Relaxed crystal structures

Hf6C2N3 (P-31m), relaxed in r2SCAN:
{"group": "P-31m", "cell": {"a": 5.524, "c": 5.407}, "sites": [["Hf", "6k", 0.3397, 0, 0.2448], ["C", "2c", "1/3", "2/3", 0], ["N", "1a", 0, 0, 0], ["N", "2d", "1/3", "2/3", 0.5]]}

Hf6N5 (C2/m), relaxed in r2SCAN:
{"group": "C2/m", "cell": {"a": 10.088, "b": 4.56, "c": 6.36, "beta": 108.64}, "sites": [["Hf", "2a", 0, 0, 0], ["Hf", "2c", 0, 0, 0.5], ["Hf", "4i", 0.3322, 0, 0.1665], ["Hf", "4i", 0.3292, 0, 0.6665], ["N", "2b", 0, 0.5, 0], ["N", "4i", 0.1656, 0, 0.33], ["N", "4i", 0.1688, 0, 0.8383]]}
